Relaxed structures from a DFT study of these cases:
- the (110) surface of ZrAl3 (I4/mmm)
- the (112) surface of ZrAl3 (I4/mmm)
- the (001) surface of ZrAl3 (I4/mmm)
- the (103) surface of ZrAl3 (I4/mmm)
- the (101) surface of ZrAl3 (I4/mmm)

They can include metastable forms and reference structures, such as a clean host or a free molecule. Learned potentials proposed many of the starting structures, and made any amorphous part.

A slab (14 Al and 4 Zr atoms), relaxed in rev-vdW-DF2 with the first 2 atoms held:
18
Lattice="4.0073 0 0 0 4.0073 0 0 0 31" pbc="T T F"
Al 2.004 0 14.648
Al 0 2.004 14.648
Al 2.002 0 6.099
Al 4.006 2.003 6.099
Al 2.002 2.003 8.219
Zr 4.006 0 8.276
Al 2.003 0 10.34
Al 4.006 2.003 10.34
Zr 4.007 0 12.38
Al 2.003 2.004 12.504
Al 0 0 16.792
Zr 2.004 2.004 16.916
Al 2.004 0 18.957
Al 0 2.004 18.957
Zr 2.004 2.004 21.02
Al 0.001 0 21.077
Al 2.004 0 23.197
Al 0.001 2.004 23.197

A slab (10 Al and 4 Zr atoms), relaxed in rev-vdW-DF2 with the first 2 atoms held:
14
Lattice="4.0073 0 0 0 4.0073 0 0 0 26" pbc="T T F"
Al 2.004 0 12.487
Al 0 2.004 12.487
Al 2.004 2.003 5.965
Zr 0 0 6.205
Al 2.004 0 8.156
Al 0 2.003 8.156
Zr 0 0 10.204
Al 2.004 2.004 10.332
Al 4.004 0.002 14.643
Zr 2 2.005 14.771
Al 1.999 0.002 16.82
Al 4.002 2.006 16.82
Zr 1.997 2.007 18.771
Al 4.001 0.003 19.01

A slab (14 Al and 4 Zr atoms), relaxed in rev-vdW-DF2 with the first 2 atoms held:
18
Lattice="4.0073 0 0 0 4.0073 0 0 0 31" pbc="T T F"
Al 2.004 0 14.648
Al 0 2.004 14.648
Al 2.005 0 5.982
Al 0.001 2.004 5.982
Zr 2.005 2.004 8.077
Al 0.001 0 8.195
Al 2.004 0 10.315
Al 0.001 2.004 10.315
Al 2.004 2.004 12.481
Zr 0 0 12.595
Zr 0 0 16.701
Al 2.004 2.004 16.815
Al 2.004 0 18.981
Al 0 2.004 18.981
Al 0 0 21.101
Zr 2.004 2.004 21.22
Al 2.004 0 23.314
Al 0 2.003 23.314

A slab (10 Al and 4 Zr atoms), relaxed in rev-vdW-DF2 with the first 2 atoms held:
14
Lattice="4.0073 0 0 0 4.0073 0 0 0 27" pbc="T T F"
Al 2.004 0 12.595
Al 0 2.004 12.595
Zr 1.997 2.01 6.041
Al 4.001 0.006 6.075
Al 1.999 0.004 8.245
Al 4.003 2.008 8.245
Al 2.002 2.005 10.388
Zr 4.006 0.001 10.567
Zr 0.001 4.007 14.623
Al 2.004 2.003 14.801
Al 0.001 2.002 16.946
Al 2.004 4.006 16.946
Al 0 4.005 19.113
Zr 2.004 2.002 19.151

A slab (23 Al and 6 Zr atoms), relaxed in rev-vdW-DF2 with the first 5 atoms held:
29
Lattice="4.0073 0 0 -2.0036 8.8771 0 0 0 27" pbc="T T F"
Al 2.004 4.497 11.856
Zr 0 6.709 12.368
Al 2.004 8.71 12.832
Zr 2.004 1.833 13.295
Al 0 4.045 13.808
Al 0 5.952 6.148
Al 2.003 7.928 6.395
Al 2.005 1.159 6.785
Al -0.001 3.411 7.15
Al 2.004 5.447 8.058
Zr 0 7.636 8.546
Al 0 0.742 8.83
Zr 2.004 2.726 9.291
Al -0.001 4.938 9.897
Al 2.004 7.081 10.418
Al 2.003 0.313 10.868
Al 0 2.404 11.314
Al 2.004 6.137 14.35
Al 0 8.228 14.796
Al 0 1.461 15.246
Al 2.004 3.603 15.767
Zr 0 5.815 16.373
Al 2.003 7.799 16.833
Zr 2.004 0.904 17.118
Al 0 3.095 17.606
Al 2.003 5.132 18.514
Al -0.002 7.382 18.879
Al 0 0.614 19.269
Al 2.003 2.59 19.516

A slab (21 Al and 6 Zr atoms), relaxed in rev-vdW-DF2 with the first 5 atoms held:
27
Lattice="4.0073 0 0 -2.0036 8.8771 0 0 0 26" pbc="T T F"
Al 2.004 4.497 11.368
Zr 0 6.709 11.88
Al 2.004 8.71 12.344
Zr 2.004 1.833 12.808
Al 0 4.045 13.32
Al 2.003 8.362 6.047
Al 2.003 1.251 6.334
Al 0 3.522 6.96
Al 2.004 5.455 7.493
Zr 0 7.621 7.985
Al 0 0.758 8.465
Zr 2.003 2.752 8.86
Al 0 4.964 9.424
Al 2.004 7.091 9.901
Al 2.003 0.298 10.382
Al 0 2.418 10.864
Al 2.004 6.125 13.824
Al 0 8.243 14.306
Al 0 1.45 14.786
Al 2.004 3.578 15.263
Zr 0 5.789 15.829
Al 2.004 7.784 16.223
Zr 2.004 0.92 16.703
Al 0 3.086 17.194
Al 2.004 5.017 17.727
Al 0 7.291 18.355
Al 0 0.178 18.642

A slab (25 Al and 8 Zr atoms), relaxed in rev-vdW-DF2 with the first 5 atoms held:
33
Lattice="4.0073 0 0 -2.0036 8.8771 0 0 0 29" pbc="T T F"
Al 0 4.949 12.832
Al 2.004 7.055 13.319
Al 2.004 0.285 13.808
Al 0 2.392 14.296
Al 2.004 4.497 14.784
Al 2.003 2.26 5.933
Al -0.001 4.405 6.512
Al 2.003 6.334 7
Zr -0.001 8.561 7.38
Al -0.001 1.691 7.841
Zr 2.003 3.687 8.485
Al -0.001 5.87 8.93
Al 2.003 8.006 9.343
Al 2.003 1.191 9.838
Al 0 3.265 10.388
Al 2.003 5.419 10.878
Zr 0 7.632 11.382
Al 0 0.735 11.836
Zr 2.004 2.72 12.314
Zr 0 6.726 15.301
Al 2.004 8.712 15.779
Zr 2.004 1.815 16.233
Al 0 4.028 16.737
Al 2.003 6.183 17.228
Al 0 8.256 17.777
Al 0 1.441 18.272
Al 2.004 3.578 18.685
Zr 0 5.761 19.131
Al 2.004 7.758 19.774
Zr 2.004 0.887 20.234
Al 0 3.114 20.614
Al 2.003 5.042 21.103
Al 0 7.189 21.682

A slab (23 Al and 8 Zr atoms), relaxed in rev-vdW-DF2 with the first 5 atoms held:
31
Lattice="4.0073 0 0 -2.0036 8.8771 0 0 0 28" pbc="T T F"
Al 0 4.949 12.344
Al 2.004 7.055 12.831
Al 2.004 0.285 13.319
Al 0 2.392 13.808
Al 2.004 4.497 14.295
Al 0 4.831 6.126
Al 2.004 6.456 6.554
Zr 0.001 8.475 7.015
Al 0 1.647 7.288
Zr 2.004 3.68 7.903
Al 0 5.889 8.575
Al 2.004 8.046 8.935
Al 2.004 1.211 9.339
Al 0 3.266 9.85
Al 2.004 5.393 10.406
Zr 0 7.639 10.917
Al 0 0.753 11.352
Zr 2.004 2.733 11.815
Zr 0 6.714 14.824
Al 2.004 8.694 15.287
Zr 2.004 1.807 15.722
Al 0 4.054 16.233
Al 2.004 6.181 16.789
Al 0 8.236 17.3
Al 0 1.4 17.704
Al 2.004 3.558 18.064
Zr 0.001 5.767 18.736
Al 2.004 7.8 19.351
Zr 2.004 0.972 19.624
Al 0 2.991 20.084
Al 2.004 4.616 20.513

A slab (21 Al and 8 Zr atoms), relaxed in rev-vdW-DF2 with the first 5 atoms held:
29
Lattice="4.0073 0 0 -2.0036 8.8771 0 0 0 27" pbc="T T F"
Al 0 4.949 11.856
Al 2.004 7.055 12.344
Al 2.004 0.285 12.832
Al 0 2.392 13.32
Al 2.004 4.497 13.808
Al 2.004 6.351 6.219
Zr 0 8.447 6.543
Al -0.001 1.617 6.848
Zr 2.003 3.62 7.412
Al 0 5.827 7.979
Al 2.003 7.996 8.452
Al 2.003 1.198 8.855
Al 0 3.282 9.357
Al 2.003 5.397 9.896
Zr 0 7.63 10.435
Al 0 0.742 10.88
Zr 2.004 2.73 11.313
Zr 0 6.715 14.35
Al 2.004 8.703 14.783
Zr 2.004 1.814 15.228
Al 0.001 4.048 15.768
Al 2.004 6.162 16.305
Al 0.001 8.246 16.808
Al 0.001 1.448 17.211
Al 2.005 3.616 17.685
Zr 0.001 5.823 18.25
Al 2.005 7.827 18.815
Zr 2.005 0.996 19.12
Al 0.001 3.092 19.445

A slab (19 Al and 8 Zr atoms), relaxed in rev-vdW-DF2 with the first 5 atoms held:
27
Lattice="4.0073 0 0 -2.0036 8.8771 0 0 0 26" pbc="T T F"
Al 0 4.949 11.343
Al 2.004 7.055 11.831
Al 2.004 0.285 12.319
Al 0 2.392 12.808
Al 2.004 4.497 13.295
Zr 0.001 8.548 6.107
Al 0 1.676 6.355
Zr 2.004 3.674 6.945
Al 0 5.883 7.438
Al 2.004 7.9 7.892
Al 2.004 1.222 8.376
Al 0 3.326 8.865
Al 2.004 5.409 9.375
Zr 0 7.646 9.914
Al 0 0.745 10.361
Zr 2.004 2.731 10.813
Zr 0 6.715 13.825
Al 2.004 8.701 14.277
Zr 2.004 1.8 14.725
Al 0 4.038 15.263
Al 2.004 6.121 15.774
Al 0 8.224 16.262
Al 0 1.546 16.747
Al 2.004 3.564 17.2
Zr 0 5.772 17.693
Al 2.004 7.77 18.282
Zr 2.004 0.897 18.532

A slab (25 Al and 8 Zr atoms), relaxed in rev-vdW-DF2 with the first 5 atoms held:
33
Lattice="4.0073 0 0 -2.0036 8.8771 0 0 0 29" pbc="T T F"
Al 2.004 5.402 12.832
Zr 0 7.614 13.344
Al 0 0.737 13.808
Zr 2.004 2.737 14.271
Al 0 4.949 14.784
Al 0.001 2.643 6.001
Zr 2.005 4.641 6.497
Al 0.001 6.784 7.057
Al 0.001 0.067 7.366
Al 2.004 2.068 7.773
Al 0.001 4.186 8.415
Al 2.004 6.337 8.916
Zr 0 8.558 9.467
Al 0.001 1.651 9.846
Zr 2.004 3.626 10.366
Al 0 5.846 10.867
Al 2.004 7.953 11.355
Al 2.004 1.196 11.844
Al 0 3.309 12.344
Al 2.003 7.041 15.272
Al 2.003 0.277 15.773
Al 0 2.397 16.262
Al 2.003 4.505 16.749
Zr 0 6.724 17.251
Al 2.003 8.699 17.77
Zr 2.003 1.792 18.149
Al 0 4.015 18.702
Al 2.003 6.164 19.203
Al 0 8.282 19.844
Al -0.001 1.403 20.251
Al 2.003 3.566 20.56
Zr -0.001 5.709 21.122
Al 2.003 7.708 21.616

A slab (23 Al and 8 Zr atoms), relaxed in rev-vdW-DF2 with the first 5 atoms held:
31
Lattice="4.0073 0 0 -2.0036 8.8771 0 0 0 28" pbc="T T F"
Al 2.004 5.402 12.368
Zr 0 7.614 12.881
Al 0 0.737 13.344
Zr 2.004 2.737 13.808
Al 0 4.949 14.32
Zr 2.003 4.721 6.119
Al 0 6.756 6.599
Al 2.004 8.644 6.895
Al 2.004 2.099 7.218
Al 0 4.104 7.923
Al 2.004 6.295 8.507
Zr 0 8.565 8.98
Al 0 1.648 9.359
Zr 2.004 3.617 9.89
Al 0 5.839 10.423
Al 2.004 7.955 10.89
Al 2.004 1.195 11.377
Al 0 3.283 11.87
Al 2.004 7.068 14.819
Al 2.004 0.279 15.311
Al 0 2.396 15.799
Al 2.004 4.512 16.266
Zr 0 6.734 16.799
Al 2.003 8.703 17.33
Zr 2.003 1.786 17.709
Al 0 4.056 18.181
Al 2.003 6.247 18.765
Al 0 8.252 19.471
Al 0 1.708 19.794
Al 2.003 3.595 20.09
Zr 0 5.631 20.569

A slab (27 Al and 10 Zr atoms), relaxed in rev-vdW-DF2 with the first 7 atoms held:
37
Lattice="4.0073 0 0 -2.0036 10.5319 0 0 0 28" pbc="T T F"
Al 0 3.518 12.169
Al 0 0.6 12.581
Zr 2.004 8.124 12.93
Al 2.004 5.294 13.404
Zr 2.004 2.465 13.877
Al 0 9.988 14.226
Al 0 7.07 14.638
Al 0 5.118 6.217
Zr 0 2.201 6.414
Al 2.004 9.923 6.65
Zr 2.004 7.033 7.269
Al 2.004 3.988 7.708
Al 2.004 1.048 7.948
Al 0 8.754 8.356
Al 0 5.853 8.901
Al 0 2.892 9.293
Zr 2.004 10.438 9.639
Al 2.004 7.614 10.071
Zr 2.004 4.786 10.617
Al 2.004 1.748 10.916
Al 0 9.353 11.327
Al 0 6.457 11.762
Al 0 4.131 15.045
Al 0 1.235 15.481
Al 2.003 8.84 15.891
Zr 2.003 5.803 16.19
Al 2.003 2.975 16.736
Zr 2.004 0.15 17.168
Al 0 7.696 17.515
Al 0 4.735 17.906
Al -0.001 1.834 18.451
Al 2.003 9.54 18.859
Al 2.003 6.6 19.1
Zr 2.003 3.555 19.538
Al 2.004 0.666 20.157
Zr 0 8.387 20.394
Al 0 5.47 20.59

A slab (25 Al and 10 Zr atoms), relaxed in rev-vdW-DF2 with the first 7 atoms held:
35
Lattice="4.0073 0 0 -2.0036 10.5319 0 0 0 28" pbc="T T F"
Al 0 3.518 11.82
Al 0 0.6 12.232
Zr 2.004 8.124 12.581
Al 2.004 5.294 13.054
Zr 2.004 2.465 13.528
Al 0 9.988 13.877
Al 0 7.07 14.289
Zr 0 2.258 6.164
Al 2.004 9.94 6.295
Zr 2.004 7.096 6.992
Al 2.004 4.025 7.362
Al 2.004 1.06 7.644
Al 0 8.764 8.009
Al 0 5.765 8.438
Al 0 2.889 8.955
Zr 2.004 10.428 9.303
Al 2.004 7.616 9.734
Zr 2.004 4.796 10.253
Al 2.004 1.756 10.582
Al 0 9.36 10.987
Al 0 6.452 11.405
Al 0 4.136 14.704
Al 0 1.228 15.121
Al 2.004 8.832 15.527
Zr 2.004 5.792 15.855
Al 2.004 2.972 16.375
Zr 2.004 0.16 16.806
Al 0 7.699 17.153
Al 0 4.823 17.671
Al 0 1.824 18.099
Al 2.004 9.528 18.464
Al 2.003 6.563 18.747
Zr 2.004 3.492 19.117
Al 2.004 0.648 19.814
Zr 0 8.33 19.944

A slab (25 Al and 8 Zr atoms), relaxed in rev-vdW-DF2 with the first 7 atoms held:
33
Lattice="4.0073 0 0 -2.0036 10.5319 0 0 0 27" pbc="T T F"
Al 0 3.518 11.347
Al 0 0.6 11.758
Zr 2.004 8.124 12.108
Al 2.004 5.294 12.581
Zr 2.004 2.465 13.054
Al 0 9.988 13.404
Al 0 7.07 13.815
Al 2.004 9.94 5.958
Zr 2.003 7.123 6.518
Al 2.004 4.166 6.844
Al 2.003 1.411 7.167
Al 0 8.807 7.554
Al 0 5.812 7.983
Al 0 2.924 8.53
Zr 2.003 10.471 8.814
Al 2.003 7.633 9.27
Zr 2.004 4.804 9.807
Al 2.004 1.766 10.115
Al 0 9.387 10.502
Al 0 6.468 10.924
Al 0 4.121 14.238
Al 0 1.201 14.66
Al 2.004 8.822 15.047
Zr 2.003 5.784 15.355
Al 2.004 2.955 15.892
Zr 2.004 0.116 16.348
Al 0 7.663 16.632
Al 0 4.774 17.178
Al 0 1.782 17.607
Al 2.005 9.176 17.993
Al 2.003 6.421 18.319
Zr 2.004 3.465 18.644
Al 2.005 0.648 19.203

A slab (23 Al and 8 Zr atoms), relaxed in rev-vdW-DF2 with the first 7 atoms held:
31
Lattice="4.0073 0 0 -2.0036 10.5319 0 0 0 26" pbc="T T F"
Al 0 3.518 10.873
Al 0 0.6 11.285
Zr 2.004 8.124 11.634
Al 2.004 5.294 12.108
Zr 2.004 2.465 12.581
Al 0 9.988 12.93
Al 0 7.07 13.342
Zr 2.004 7.074 6.082
Al 2.004 4.231 6.336
Al 2.004 1.577 6.883
Al 0 8.837 7.001
Al 0 5.83 7.528
Al 0 2.945 8.111
Zr 2.003 10.457 8.326
Al 2.004 7.64 8.783
Zr 2.004 4.786 9.322
Al 2.004 1.729 9.7
Al 0 9.385 10.019
Al 0 6.461 10.457
Al 0 4.127 13.758
Al 0 1.203 14.197
Al 2.004 8.86 14.515
Zr 2.004 5.802 14.893
Al 2.003 2.948 15.433
Zr 2.004 0.132 15.89
Al 0 7.644 16.104
Al 0 4.759 16.687
Al 0 1.752 17.215
Al 2.004 9.012 17.333
Al 2.003 6.359 17.879
Zr 2.003 3.516 18.134

A slab (29 Al and 8 Zr atoms), relaxed in rev-vdW-DF2 with the first 7 atoms held:
37
Lattice="4.0073 0 0 -2.0036 10.5319 0 0 0 28" pbc="T T F"
Zr 2.004 4.752 12.232
Al 2.004 1.744 12.581
Al 0 9.357 12.993
Al 0 6.438 13.404
Al 0 3.518 13.814
Al 0 0.6 14.226
Zr 2.004 8.124 14.576
Al 2.004 6.55 6.146
Al 2.003 3.926 6.52
Al 2.004 0.455 6.804
Al 0 8.242 7.086
Al 0 5.244 7.811
Zr 0 2.224 7.969
Al 2.004 9.877 8.27
Zr 2.004 7.053 9.001
Al 2.004 3.996 9.354
Al 2.004 1.121 9.644
Al 0 8.768 10.036
Al 0 5.822 10.562
Al 0 2.869 10.925
Zr 2.004 10.416 11.259
Al 2.004 7.598 11.756
Al 2.004 5.277 15.051
Zr 2.004 2.459 15.548
Al 0 10.006 15.882
Al 0 7.053 16.246
Al 0 4.107 16.771
Al 0 1.222 17.163
Al 2.004 8.879 17.453
Zr 2.004 5.822 17.806
Al 2.004 2.997 18.538
Zr 2.004 0.119 18.838
Al 0 7.63 18.996
Al 0 4.633 19.721
Al 0 1.888 20.004
Al 2.004 8.949 20.287
Al 2.004 6.325 20.662

A slab (27 Al and 8 Zr atoms), relaxed in rev-vdW-DF2 with the first 7 atoms held:
35
Lattice="4.0073 0 0 -2.0036 10.5319 0 0 0 27" pbc="T T F"
Zr 2.004 4.752 11.82
Al 2.004 1.744 12.169
Al 0 9.357 12.581
Al 0 6.438 12.992
Al 0 3.518 13.402
Al 0 0.6 13.814
Zr 2.004 8.124 14.164
Al 2.003 3.97 6.321
Al 2.004 0.474 6.384
Al 0 8.317 6.844
Al 0 5.305 7.342
Zr 0 2.232 7.553
Al 2.003 9.879 7.862
Zr 2.004 7.034 8.522
Al 2.004 3.998 8.986
Al 2.004 1.092 9.227
Al 0 8.762 9.643
Al 0 5.843 10.137
Al 0 2.857 10.519
Zr 2.004 10.417 10.871
Al 2.004 7.602 11.33
Al 2.004 5.273 14.653
Zr 2.004 2.459 15.113
Al 0 10.018 15.464
Al 0 7.033 15.847
Al 0 4.114 16.34
Al 0 1.251 16.756
Al 2.003 8.878 16.998
Zr 2.003 5.841 17.462
Al 2.004 2.996 18.121
Zr 2.004 0.113 18.431
Al 0 7.571 18.642
Al 0 4.559 19.14
Al 0 1.871 19.6
Al 2.004 8.905 19.663

A slab (25 Al and 8 Zr atoms), relaxed in rev-vdW-DF2 with the first 7 atoms held:
33
Lattice="4.0073 0 0 -2.0036 10.5319 0 0 0 27" pbc="T T F"
Zr 2.004 4.752 11.409
Al 2.004 1.744 11.758
Al 0 9.357 12.17
Al 0 6.438 12.581
Al 0 3.518 12.992
Al 0 0.6 13.404
Zr 2.004 8.124 13.753
Al 2.003 0.493 5.957
Al 0 8.249 6.479
Al 0 5.186 6.995
Zr 0 2.183 7.113
Al 2.004 9.87 7.419
Zr 2.004 7.042 8.181
Al 2.004 4 8.425
Al 2.004 1.087 8.785
Al 0 8.746 9.268
Al 0 5.821 9.729
Al 0 2.871 10.082
Zr 2.003 10.42 10.438
Al 2.003 7.6 10.933
Al 2.004 5.275 14.229
Zr 2.004 2.455 14.724
Al 0 10.005 15.08
Al 0 7.054 15.433
Al 0 4.13 15.894
Al 0 1.257 16.377
Al 2.004 8.876 16.738
Zr 2.004 5.833 16.981
Al 2.004 3.006 17.743
Zr 2.004 0.161 18.049
Al 0 7.689 18.166
Al 0 4.626 18.683
Al 0 1.85 19.205

A slab (23 Al and 8 Zr atoms), relaxed in rev-vdW-DF2 with the first 7 atoms held:
31
Lattice="4.0073 0 0 -2.0036 10.5319 0 0 0 26" pbc="T T F"
Zr 2.004 4.752 10.998
Al 2.004 1.744 11.348
Al 0 9.357 11.759
Al 0 6.438 12.17
Al 0 3.518 12.581
Al 0 0.6 12.993
Zr 2.004 8.124 13.342
Al 0 8.19 6.148
Al -0.001 5.157 6.487
Zr 0 2.263 6.816
Al 2.004 9.917 6.963
Zr 2.004 7.042 7.765
Al 2.003 4.025 8.045
Al 2.004 1.046 8.323
Al 0 8.739 8.866
Al 0 5.792 9.29
Al 0 2.878 9.67
Zr 2.004 10.415 10.007
Al 2.004 7.596 10.524
Al 2.004 5.279 13.817
Zr 2.004 2.461 14.333
Al 0 9.998 14.671
Al 0 7.084 15.051
Al 0 4.137 15.474
Al 0 1.298 16.018
Al 2.004 8.85 16.294
Zr 2.004 5.833 16.576
Al 2.003 2.959 17.378
Zr 2.003 0.081 17.525
Al 0 7.719 17.855
Al 0 4.686 18.193

A slab (32 Al and 12 Zr atoms), relaxed in rev-vdW-DF2 with the first 4 atoms held:
44
Lattice="5.6671 0 0 -2.8336 8.6481 0 0 0 28" pbc="T T F"
Al 1.417 0 13.084
Al 4.25 0 13.084
Al -1.417 4.324 13.084
Al 1.417 4.324 13.084
Al 2.833 2.366 5.902
Al -0.002 6.28 5.902
Zr -0.001 2.188 6.043
Zr 2.832 6.458 6.044
Al 4.25 -0.001 7.215
Al -1.419 8.647 7.215
Al 1.415 4.323 7.463
Al 4.249 4.323 7.462
Zr 2.832 2 8.843
Al -0.001 2.132 8.822
Al 2.832 6.515 8.823
Zr -0.001 6.647 8.843
Al 1.415 0 10.234
Al 4.251 0 10.234
Al 1.416 4.324 10.244
Al 4.249 4.324 10.243
Zr -0.001 2.042 11.664
Al 2.832 2.164 11.663
Al 0 6.484 11.664
Zr 2.833 6.605 11.664
Zr 2.834 2.043 14.504
Al 0.001 2.164 14.504
Al 2.834 6.484 14.505
Zr 0.001 6.606 14.504
Al 1.42 0 15.934
Al 4.251 0 15.934
Al -1.415 4.324 15.925
Al 1.418 4.324 15.925
Zr 0.003 2.001 17.325
Al 2.837 2.133 17.345
Al 0.003 6.515 17.346
Zr 2.837 6.647 17.325
Al -1.412 4.325 18.706
Al 1.421 4.324 18.706
Al 1.421 0 18.955
Al 4.253 0 18.952
Zr 2.839 2.19 20.125
Zr 0.005 6.459 20.125
Al 0.005 2.365 20.266
Al 2.839 6.283 20.266

A slab (34 Al and 10 Zr atoms), relaxed in rev-vdW-DF2 with the first 4 atoms held:
44
Lattice="5.6671 0 0 -2.8336 8.6481 0 0 0 28" pbc="T T F"
Zr 0 2.053 13.084
Al 2.834 2.163 13.084
Al 0 6.485 13.084
Zr 2.834 6.595 13.084
Al 1.421 0.001 5.942
Al 4.246 0 5.943
Al -1.417 4.324 6.269
Al 1.417 4.325 6.27
Al 2.834 2.072 7.081
Al 0 6.577 7.081
Zr 0 2.07 7.437
Zr 2.834 6.579 7.437
Al 1.428 0 8.769
Al 4.239 0 8.769
Al -1.417 4.324 8.925
Al 1.417 4.325 8.926
Zr 2.833 2.024 10.235
Al 0 2.147 10.241
Al 2.834 6.501 10.241
Zr 0 6.624 10.234
Al 1.428 0 11.668
Al 4.239 0 11.668
Al -1.417 4.324 11.679
Al 1.417 4.324 11.68
Al 1.428 0 14.5
Al 4.24 0 14.5
Al -1.416 4.324 14.488
Al 1.417 4.324 14.488
Zr 2.835 2.024 15.933
Al 0.001 2.147 15.927
Al 2.835 6.501 15.926
Zr 0.002 6.624 15.933
Al -1.415 4.323 17.242
Al 1.419 4.324 17.242
Al 1.43 0 17.399
Al 4.242 -0.001 17.399
Zr 0.003 2.07 18.731
Zr 2.838 6.577 18.731
Al 2.837 2.071 19.087
Al 0.004 6.576 19.087
Al -1.413 4.323 19.899
Al 1.42 4.324 19.899
Al 1.424 -0.001 20.225
Al 4.25 -0.001 20.225

A slab (32 Al and 10 Zr atoms), relaxed in rev-vdW-DF2 with the first 10 atoms held:
42
Lattice="5.6671 0 0 0 9.1005 0 0 0 27" pbc="T T F"
Al 1.417 6.29 11.385
Al 4.25 6.29 11.385
Al 2.834 3.794 12.058
Zr 0 3.898 12.092
Al 1.417 1.299 12.732
Al 4.25 1.299 12.732
Zr 0 7.8 13.371
Al 2.834 7.905 13.405
Al 1.417 5.408 14.078
Al 4.25 5.408 14.078
Al 1.446 7.907 5.949
Al 4.221 7.907 5.949
Al 2.834 5.49 6.416
Zr 0 5.583 6.8
Al 1.388 3.083 7.431
Al 4.279 3.083 7.431
Al 2.834 0.639 7.565
Zr 0 0.446 7.963
Al 1.43 7.165 8.635
Al 4.237 7.165 8.635
Al 0 4.674 9.402
Zr 2.833 4.783 9.43
Al 1.417 2.16 10.033
Al 4.25 2.16 10.032
Zr 2.834 8.682 10.617
Al 0 8.787 10.679
Al 0 2.911 14.785
Zr 2.834 3.016 14.846
Al 1.417 0.437 15.431
Al 4.25 0.437 15.431
Zr 2.834 6.915 16.033
Al 0 7.024 16.061
Al 1.431 4.533 16.829
Al 4.238 4.533 16.828
Zr 0 2.151 17.501
Al 2.834 1.958 17.899
Al 1.388 8.615 18.033
Al 4.279 8.615 18.033
Zr 0 6.115 18.663
Al 2.834 6.208 19.047
Al 1.446 3.791 19.515
Al 4.221 3.791 19.514

A slab (28 Al and 10 Zr atoms), relaxed in rev-vdW-DF2 with the first 10 atoms held:
38
Lattice="5.6671 0 0 0 9.1005 0 0 0 26" pbc="T T F"
Al 1.417 6.29 10.713
Al 4.25 6.29 10.713
Al 2.834 3.794 11.385
Zr 0 3.898 11.42
Al 1.417 1.299 12.059
Al 4.25 1.299 12.059
Zr 0 7.8 12.698
Al 2.834 7.905 12.732
Al 1.417 5.408 13.405
Al 4.25 5.408 13.405
Al 2.834 5.328 5.825
Zr 0 5.532 6.071
Al 1.363 3.088 6.791
Al 4.305 3.088 6.791
Al 2.834 0.703 7.193
Zr 0 0.499 7.351
Al 1.43 7.194 7.824
Al 4.238 7.194 7.825
Al 0 4.725 8.725
Zr 2.834 4.797 8.764
Al 1.403 2.163 9.391
Al 4.264 2.163 9.391
Zr 2.834 8.66 9.944
Al 0 8.733 10.003
Al 0 2.965 14.115
Zr 2.833 3.038 14.174
Al 1.402 0.434 14.727
Al 4.264 0.434 14.727
Zr 2.833 6.901 15.353
Al 0 6.973 15.393
Al 1.43 4.504 16.293
Al 4.237 4.504 16.293
Zr 0 2.099 16.767
Al 2.833 1.893 16.924
Al 1.363 8.61 17.327
Al 4.305 8.61 17.327
Zr 0 6.166 18.046
Al 2.834 6.369 18.293

A slab (32 Al and 10 Zr atoms), relaxed in rev-vdW-DF2 with the first 10 atoms held:
42
Lattice="5.6671 0 0 0 9.1005 0 0 0 27" pbc="T T F"
Al 1.417 2.181 11.385
Al 4.25 2.181 11.385
Zr 2.834 8.683 12.025
Al 0 8.787 12.059
Al 1.417 6.29 12.732
Al 4.25 6.29 12.732
Al 2.834 3.794 13.405
Zr 0 3.898 13.439
Al 1.417 1.299 14.078
Al 4.25 1.299 14.078
Al 1.403 3.863 6.247
Al 4.262 3.863 6.247
Al 5.666 1.402 6.475
Zr 2.832 1.419 6.741
Al 1.415 8.077 7.083
Al 4.25 8.077 7.083
Al 2.833 5.719 7.803
Zr 5.666 5.699 8.033
Al 1.427 3.022 8.789
Al 4.24 3.022 8.788
Al 2.833 0.507 9.344
Zr 0 0.466 9.352
Al 1.415 7.197 9.977
Al 4.251 7.197 9.977
Al 0 4.692 10.69
Zr 2.834 4.828 10.749
Zr 0 7.753 14.715
Al 2.833 7.888 14.774
Al 1.418 5.383 15.486
Al 4.249 5.384 15.486
Al 0 2.973 16.12
Zr 2.833 3.014 16.111
Al 1.406 0.458 16.675
Al 4.261 0.458 16.675
Zr 2.833 6.881 17.431
Al 0 6.861 17.66
Al 1.417 4.503 18.381
Al 4.249 4.503 18.381
Zr 5.666 2.06 18.724
Al 2.833 2.077 18.989
Al 1.429 8.717 19.216
Al 4.237 8.717 19.216

A slab (28 Al and 10 Zr atoms), relaxed in rev-vdW-DF2 with the first 10 atoms held:
38
Lattice="5.6671 0 0 0 9.1005 0 0 0 26" pbc="T T F"
Al 1.417 2.181 10.746
Al 4.25 2.181 10.746
Zr 2.834 8.683 11.385
Al 0 8.787 11.42
Al 1.417 6.29 12.092
Al 4.25 6.29 12.092
Al 2.834 3.794 12.765
Zr 0 3.898 12.799
Al 1.417 1.299 13.439
Al 4.25 1.299 13.439
Al 0.001 1.484 5.99
Zr 2.834 1.454 6.105
Al 1.436 8.079 6.506
Al 4.233 8.079 6.506
Al 2.834 5.647 7.172
Zr 0 5.721 7.445
Al 1.432 3.092 8.042
Al 4.235 3.092 8.042
Zr 0 0.455 8.749
Al 2.834 0.57 8.724
Al 1.427 7.196 9.348
Al 4.24 7.196 9.348
Al 0 4.657 10.044
Zr 2.834 4.821 10.127
Zr 0 7.759 14.058
Al 2.834 7.923 14.141
Al 1.407 5.385 14.837
Al 4.26 5.385 14.837
Zr 2.834 3.025 15.436
Al 0 2.909 15.461
Al 1.401 0.388 16.143
Al 4.266 0.388 16.143
Zr 2.833 6.859 16.74
Al 0 6.932 17.013
Al 1.398 4.501 17.679
Al 4.268 4.501 17.679
Zr 0 2.027 18.08
Al 2.833 1.994 18.194
